Relaxed structures from a DFT study of interstitial H near the interface of amorphous Al2O3 on amorphous In3GaZn2O8

They can include metastable forms and reference structures, such as a clean host or a free molecule. Learned potentials proposed many of the starting structures, and made any amorphous part.

A periodic cell (Al104Ga20HIn60O316Zn40, net moment 1 μB), relaxed in HSE06:
541
Lattice="11 11 0 -11 11 0 0 0 26.1985" pbc="T T T"
O -3.46 9.465 0.244
O 7.539 9.465 0.244
O 0.331 10.058 0.204
O 0.331 21.059 0.204
In -2.755 3.52 0.397
In -2.754 14.521 0.397
O -5.468 7.183 0.611
O 5.533 7.182 0.612
In 2.585 3.748 0.659
In 2.585 14.748 0.659
Zn -4.071 11.225 0.799
Zn 6.929 11.225 0.8
Zn -7.4 11.335 0.769
Zn 3.601 11.335 0.771
O -1.754 5.164 1.026
Ga -5.257 5.3 1.045
O -1.754 16.165 1.025
Ga -5.256 16.3 1.045
In 3.465 7.463 1.095
O 1.312 7.707 1.135
In -1.617 9.087 1.08
O -5.005 14.192 1.137
O 5.996 14.191 1.137
In 3.464 18.463 1.094
O 1.311 18.708 1.135
In -1.617 20.087 1.081
O 3.873 5.219 1.415
In 0.105 6.004 1.417
O 3.873 16.219 1.415
In 0.104 17.005 1.418
Zn 0.06 2.407 1.613
Zn 0.06 13.406 1.614
O -1.812 2.254 1.709
O -7.728 9.669 1.745
O 3.272 9.668 1.746
O -1.812 13.254 1.708
Zn -9.666 9.709 1.95
Zn 1.335 9.709 1.95
O -7.696 13.029 1.918
O 3.304 13.029 1.919
O 1.055 3.966 2.272
O 1.055 14.965 2.272
O -1.532 7.483 2.401
O -5.136 11.126 2.428
O 5.864 11.126 2.429
O -1.532 18.484 2.401
O -2.135 10.493 2.579
O 8.864 10.493 2.58
O -10.13 11.788 2.574
O 0.87 11.786 2.574
Zn -2.526 5.72 2.727
Zn -2.526 16.72 2.726
O -4.466 5.667 2.751
In -5.635 13.124 2.772
In 5.365 13.124 2.773
O -4.466 16.667 2.751
O -7.086 7.26 3.148
O 3.915 7.26 3.149
Zn 4.134 5.169 3.421
Zn 4.133 16.169 3.42
Zn -2.118 2.701 3.542
Ga -0.667 11.078 3.505
Ga 10.334 11.079 3.504
Ga -8.646 12.53 3.478
Ga 2.354 12.529 3.478
Zn -2.118 13.701 3.542
O 0.578 6.491 3.607
In -6.738 9.433 3.581
O 0.257 9.431 3.635
In 4.262 9.433 3.582
O 0.577 17.491 3.607
O 0.257 20.432 3.635
O -1.553 4.486 4.024
O -3.833 12.954 3.951
O 7.167 12.954 3.952
O -1.553 15.486 4.023
Ga -0.79 7.724 4.109
Ga -0.791 18.724 4.11
O -4.861 8.926 4.193
O 6.139 8.926 4.194
In -3.739 10.694 4.155
In 7.261 10.694 4.157
O -6.258 14.501 4.177
O 4.742 14.502 4.178
In 0.657 4.425 4.311
Zn 2.321 7.09 4.298
O -7.473 11.335 4.289
O 3.527 11.335 4.291
In 0.656 15.425 4.311
Zn 2.321 18.09 4.297
O -0.96 1.468 4.617
In -4.563 6.899 4.583
In 6.437 6.9 4.584
O -0.957 12.469 4.616
O 2.675 5.256 4.835
O 2.674 16.256 4.834
O 1.777 2.57 4.887
O 1.777 13.57 4.886
O -2.454 7.133 4.994
O -2.454 18.134 4.995
O -8.059 8.689 5.231
O 2.942 8.688 5.232
Zn 1.186 9.479 5.391
Zn 1.185 20.48 5.391
O -2.178 10.165 5.593
O 8.82 10.165 5.597
In -4.687 13.881 5.616
In 6.313 13.881 5.617
O -4.136 4.993 5.68
O -4.137 15.992 5.68
O -0.161 8.09 5.89
O -0.161 19.09 5.89
Zn -6.668 11.502 6.044
O -4.649 11.488 5.993
Zn 4.332 11.503 6.046
O 6.352 11.489 5.995
In -2.033 4.97 6.058
In -2.034 15.971 6.057
In 3.116 3.877 6.228
In 3.117 14.876 6.226
O 0.116 4.853 6.285
O -5.834 6.932 6.261
O 5.169 6.934 6.264
O 0.115 15.852 6.283
Zn 1.164 1.585 6.527
In -1.844 12.04 6.486
In 9.154 12.04 6.488
Zn 1.162 12.587 6.527
O -6.481 13.388 6.608
O 4.52 13.388 6.61
O -2.886 13.941 6.75
O -2.887 2.942 6.752
In -2.117 8.398 6.828
In -2.117 19.398 6.833
O -9.839 10.65 6.875
O 1.159 10.652 6.874
Zn 0.375 6.57 7.066
In -7.109 8.247 7.118
In 3.892 8.248 7.12
Zn 0.374 17.569 7.065
Zn -5.142 5.466 7.309
Zn -5.139 16.466 7.311
O -0.403 2.038 7.487
O -0.403 13.035 7.491
O -1.652 6.407 7.638
O -6.677 10.277 7.597
O 4.322 10.278 7.599
O -1.653 17.407 7.637
O 2.127 2.815 7.758
O 2.127 13.815 7.756
O 1.783 7.757 7.864
O 1.784 18.754 7.864
O -3.821 8.73 7.959
O 7.181 8.733 7.967
In -4.554 10.748 7.998
In 6.446 10.749 8.001
O 4.169 4.705 8.076
O 4.168 15.705 8.076
Ga 0.931 9.463 8.227
Ga 0.932 20.46 8.226
O -2.635 11.547 8.398
O 8.365 11.551 8.404
In -6.992 13.52 8.698
In 4.007 13.522 8.701
O -0.818 9.137 8.793
In -3.217 13.769 8.848
O -0.816 20.131 8.79
O -4.181 4.816 8.917
O -5.04 12.708 8.928
O 5.957 12.706 8.931
In 7.776 13.769 8.85
O -4.18 15.814 8.918
In 0.361 2.998 9.108
In 0.366 13.996 9.112
Zn -2.368 5.587 9.248
O -6.625 8.01 9.211
O 4.378 8.012 9.212
Zn -2.367 16.586 9.249
O -1.571 3.832 9.716
O -1.565 14.834 9.713
Zn 2.254 7.509 9.816
O -9.166 9.63 9.836
O 1.834 9.634 9.835
Zn 2.255 18.505 9.815
In -4.449 8.128 9.852
In 6.552 8.133 9.862
In -7.029 10.079 9.852
In 3.97 10.081 9.852
In 4.794 5.213 10.04
O -7.708 12.035 9.966
O 3.295 12.038 9.973
In 4.795 16.211 10.04
O -4.919 10.153 10.167
O 6.079 10.159 10.172
In -1.73 11.088 10.19
In 9.264 11.089 10.198
O -0.111 1.291 10.327
Ga -0.872 8.06 10.344
O -0.107 12.291 10.331
Ga -0.868 19.056 10.343
O 1.776 3.786 10.39
O -2.514 7.192 10.406
O 1.79 14.771 10.394
O -2.512 18.19 10.408
O 0.502 6.92 10.637
O 0.505 17.914 10.636
Zn -9.456 11.434 10.65
Zn 1.548 11.434 10.664
O -6.417 14.262 10.708
O 4.591 14.261 10.71
Zn 5.945 12.647 10.929
Zn -5.049 12.651 10.921
O -3.028 12.681 10.881
O 7.964 12.681 10.891
O 3.184 6.323 11.047
O 3.186 17.319 11.049
O -5.016 6.51 11.128
O 5.984 6.508 11.132
O -1.18 9.517 11.525
O -1.177 20.515 11.522
Ga -8.053 13.844 11.563
Ga 2.961 13.826 11.572
In -1.805 2.982 11.887
In 1.379 5.349 11.853
In -1.799 13.975 11.886
In 1.389 16.336 11.851
O -7.28 9.532 12.017
O 3.714 9.531 12.014
Zn -3.167 6.422 12.159
Zn -3.163 17.414 12.157
In -6.537 7.477 12.29
In 4.461 7.477 12.292
O -8.916 12.368 12.29
O 2.099 12.354 12.305
O -0.173 3.997 12.444
O -0.17 14.997 12.438
O -3.06 4.558 12.63
O -3.058 15.551 12.627
O -4.792 8.529 12.739
O 6.203 8.539 12.732
O -5.606 12.206 12.688
O 5.348 12.219 12.696
O 2.882 4.164 12.842
Zn -5.477 10.321 12.803
Zn 5.506 10.329 12.803
O 2.887 15.148 12.848
O -0.983 1.416 13.31
Ga -1.097 8.976 13.311
O -0.977 12.417 13.311
Ga -1.097 19.975 13.308
O -2.322 7.592 13.514
O -2.325 18.594 13.51
Ga 0.834 1.46 13.599
Ga 0.843 12.458 13.602
O 0.607 8.4 13.749
In -8.544 9.443 13.66
In 2.454 9.449 13.662
O 0.607 19.398 13.749
O 0.85 5.692 14.002
O 3.394 7.53 14.01
O 0.856 16.689 13.999
O 3.396 18.524 14.011
Al -0.056 4.228 14.169
H -7.496 12.868 14.175
Ga -5.107 13.035 14.226
Ga 5.899 13.037 14.217
Al -0.054 15.226 14.163
Al -3.493 4.216 14.304
O -5.325 14.881 14.261
O 5.67 14.88 14.26
Al -3.488 15.211 14.303
Zn 3.836 4.445 14.393
Zn 3.838 15.473 14.388
O -3.296 13.414 14.471
O 7.704 13.418 14.466
In -3.89 8.508 14.61
In 7.107 8.512 14.603
O -9.644 10.971 14.557
O 1.355 10.971 14.565
O 0.936 2.896 14.746
O -4.651 10.457 14.699
O 6.348 10.463 14.688
O 0.938 13.897 14.743
O -1.587 9.943 14.832
O 9.416 9.945 14.829
Al 0.729 7.101 14.956
Al 0.729 18.098 14.953
O -1.561 4.49 15.067
O -1.559 15.491 15.056
In -1.855 12.089 15.217
In 9.141 12.089 15.217
O -3.73 5.696 15.377
O -3.728 16.694 15.375
O -7.952 9.379 15.727
O 3.05 9.38 15.73
O 4.04 5.769 15.914
O -0.81 7.264 15.87
Al -7.376 7.63 15.859
Al 3.624 7.63 15.856
O 5.247 12.575 15.94
O 4.039 16.771 15.919
O -0.812 18.262 15.866
Al -2.04 5.974 15.969
O -5.392 7.678 15.959
O 5.609 7.68 15.955
O -5.719 12.579 15.972
Al -2.038 16.969 15.964
O 1.907 6.878 16.215
O 1.906 17.876 16.214
O 3.01 3.532 16.302
Al -1.247 8.973 16.312
Al -9.185 10.534 16.265
Al 1.817 10.535 16.269
Al -4.837 11.062 16.318
Al 6.147 11.068 16.306
O 3.008 14.532 16.291
Al -1.247 19.971 16.307
Al -5.245 5.857 16.409
Al 5.756 5.858 16.406
Al 1.218 2.651 16.511
Al 1.219 13.652 16.505
O -2.934 8.476 16.629
O 8.065 8.486 16.624
O -0.619 2.076 16.686
Al 2.373 5.199 16.708
O -0.617 13.076 16.686
Al 2.37 16.197 16.708
O -3.155 11.404 16.805
O 7.827 11.417 16.796
O 0.279 9.732 16.937
O -8.954 12.15 16.886
O 2.045 12.152 16.889
O 0.278 20.731 16.934
O 0.645 4.326 17.042
Al -6.457 13.876 16.976
Al 4.537 13.873 16.964
O 0.645 15.324 17.045
O -5.272 15.193 17.242
O 5.728 15.188 17.236
Al -1.228 3.597 17.388
O -5.509 9.848 17.407
O 5.488 9.853 17.401
Al -1.226 14.594 17.393
Al -4.476 8.277 17.501
Al 6.525 8.282 17.496
O -2.112 16.177 17.548
O -2.115 5.18 17.552
O -2.962 13.904 17.832
O 8.037 13.906 17.831
O -7.168 7.761 17.868
O 3.834 7.761 17.868
O -4.392 6.416 17.975
O -4.386 17.421 17.971
Al -3.742 4.474 18.121
Al -3.739 15.475 18.12
O -8.421 10.274 18.221
O 2.579 10.275 18.221
Al -6.929 9.414 18.343
Al 4.071 9.415 18.341
Al 7.908 12.251 18.347
Al -3.088 12.25 18.351
O 2.531 5.321 18.459
O -6.808 13.048 18.469
O 4.196 13.046 18.46
O 2.531 16.319 18.46
Al 0.822 9.642 18.675
Al -8.468 12.149 18.718
Al 2.534 12.151 18.717
Al 0.822 20.641 18.673
O 1.419 2.592 18.808
O 1.421 13.592 18.817
Al 2.687 6.981 18.956
Al 2.686 17.979 18.956
Al 1.086 4.391 19.083
Al 1.086 15.39 19.086
O -0.806 3.517 19.183
O 1.31 8.024 19.167
O -4.542 11.636 19.164
O 6.459 11.637 19.164
O -0.805 14.517 19.186
O 1.31 19.023 19.166
O -4.203 8.559 19.254
O 6.797 8.563 19.25
O -0.862 9.119 19.276
O -0.861 20.12 19.275
O -1.679 11.914 19.372
O 9.319 11.912 19.365
Al -0.123 1.876 19.539
O 0.025 5.781 19.451
Al -0.121 12.876 19.545
O 0.025 16.78 19.451
O -10.228 11.228 19.562
O 0.772 11.227 19.566
Al -3.808 6.831 19.701
Al -3.808 17.834 19.697
O -3.521 4.774 19.876
Al -1.583 5.068 19.947
Al -0.356 7.466 19.911
O -3.519 15.775 19.875
Al -1.582 16.069 19.949
Al -0.355 18.466 19.911
O -2.095 6.837 20.032
Al -5.939 12.576 19.975
Al 5.062 12.577 19.972
O -2.095 17.837 20.031
O -6.494 9.395 20.137
O 4.506 9.396 20.135
Al -4.645 10.026 20.284
Al 6.355 10.027 20.283
Al -1.534 10.383 20.263
Al 9.465 10.384 20.26
O -7.669 11.913 20.408
O 3.334 11.915 20.404
O 3.409 6.809 20.552
O 3.409 17.809 20.553
O 1.815 4.341 20.907
O -5.092 6.425 20.882
O 5.909 6.426 20.878
O 1.815 15.342 20.91
O -5.108 13.872 20.974
O 5.891 13.872 20.974
O -3.049 10.24 21.057
O 7.951 10.241 21.056
O 0.427 1.926 21.277
Al -6.199 7.804 21.293
Al 4.801 7.804 21.292
O 0.427 12.925 21.282
Al -4.886 15.672 21.327
Al 6.113 15.671 21.329
O -5.45 11.405 21.382
O 5.55 11.405 21.381
Al -7.229 10.515 21.478
Al 3.773 10.518 21.476
Al -10.066 11.213 21.465
Al 0.933 11.212 21.468
O -1.186 4.661 21.627
Al 2.918 5.526 21.648
O 0.126 7.457 21.624
O -8.943 9.849 21.552
O 2.059 9.85 21.553
O -1.185 15.662 21.629
O 0.126 18.456 21.624
O -0.611 10.431 21.741
O 10.389 10.433 21.738
Al 2.919 16.527 21.65
O -4.863 8.832 21.959
O 6.137 8.832 21.957
Al 1.348 3.124 22.091
Al 1.349 14.125 22.093
O 4.334 4.603 22.219
O 4.334 15.602 22.221
Al -4.511 12.714 22.305
Al 6.488 12.714 22.305
Al 1.673 8.178 22.39
Al 1.672 19.178 22.39
Al 0.081 5.78 22.517
Al 0.082 16.78 22.518
O -7.404 8.29 22.583
O 3.596 8.287 22.584
Al -3.474 9.608 22.644
Al 7.526 9.609 22.643
O -2.854 13.32 22.696
O 8.145 13.32 22.695
O -3.845 4.876 22.838
O 1.854 6.327 22.804
O -3.845 15.877 22.837
O 1.855 17.329 22.806
Al -2.198 4.132 22.983
O -8.267 13.439 23.017
O 2.733 13.437 23.019
Al -2.198 15.132 22.984
O 0.606 4.068 23.335
O -7.044 10.939 23.286
O 3.957 10.939 23.285
O 0.607 15.069 23.336
Al -0.586 10.008 23.431
O -10.007 11.434 23.432
O 0.993 11.432 23.435
Al -0.586 21.01 23.428
O -2.061 8.918 23.461
Al -6.881 14.418 23.52
Al 4.118 14.416 23.521
O -2.061 19.919 23.459
O -3.999 11.106 23.556
O 7.001 11.105 23.555
O -5.441 13.401 23.69
O 5.559 13.401 23.69
O -1.229 5.906 23.75
O -1.228 16.907 23.751
O 0.708 8.819 23.859
Al -8.376 11.876 23.877
Al 2.625 11.874 23.879
O 0.708 19.822 23.858
O -6.034 6.452 24.095
O 4.966 6.45 24.096
Al -4.488 5.777 24.241
Al -6.899 7.918 24.212
Al 4.102 7.917 24.212
Al -4.487 16.777 24.24
Al -5.614 10.816 24.333
Al 5.386 10.815 24.333
Al -2.472 12.527 24.257
Al 8.528 12.528 24.256
Al -1.798 7.398 24.406
Al -1.798 18.399 24.405
O -1.676 3.372 24.604
O -1.195 11.33 24.561
O 9.806 11.33 24.559
O -1.675 14.372 24.604
O -3.49 7.133 24.834
O -5.656 9.114 24.807
O 5.344 9.113 24.807
O -3.49 18.134 24.833
Al 0.061 3.827 24.968
Al 0.061 14.828 24.969
O 2.778 8.053 25.348
O -7.009 14.39 25.303
O 3.991 14.389 25.304
O 2.777 19.054 25.347
Al 0.511 0.591 25.351
Al 0.511 11.591 25.352
O -4.422 4.638 25.593
Al 0.977 8.408 25.62
O -8.671 11.608 25.55
O 2.33 11.607 25.552
O -3.559 12.795 25.644
O 7.442 12.795 25.644
Al -5.334 13.579 25.591
Al 5.666 13.579 25.591
O -4.42 15.638 25.592
Al 0.976 19.41 25.619
O -0.783 7.782 25.785
Al -4.498 8.222 25.814
Al 6.502 8.222 25.814
O -5.83 11.761 25.824
O 5.171 11.761 25.824
O -0.784 18.784 25.785
O 0.429 2.307 25.852
O 0.43 13.307 25.853
O 1.01 4.918 25.979
O 1.01 15.918 25.98
